Relaxed crystal structures

CrFeCoAl (P4/nmm), relaxed in r2SCAN:
{"group": "P4/nmm", "origin": 2, "cell": {"a": 4.146, "c": 5.582}, "sites": [["Fe", "2a", 0.75, 0.25, 0], ["Co", "2b", 0.75, 0.25, 0.5], ["Cr", "2c", 0.25, 0.25, 0.2352], ["Al", "2c", 0.25, 0.25, 0.726]]}

AlCr2Te4 (P-3m1), relaxed in r2SCAN:
{"group": "P-3m1", "cell": {"a": 8.17, "c": 6.703}, "sites": [["Cr", "3e", 0.5, 0, 0], ["Cr", "1b", 0, 0, 0.5], ["Al", "2d", "1/3", "2/3", 0.4085], ["Te", "6i", 0.1671, 0.8329, 0.2416], ["Te", "2d", "1/3", "2/3", 0.7975]]}

AlCr3Te6 (P-31m), relaxed in r2SCAN:
{"group": "P-31m", "cell": {"a": 6.879, "c": 6.278}, "sites": [["Al", "1a", 0, 0, 0], ["Cr", "1b", 0, 0, 0.5], ["Cr", "2c", "1/3", "2/3", 0], ["Te", "6k", 0.3388, 0, 0.2469]]}
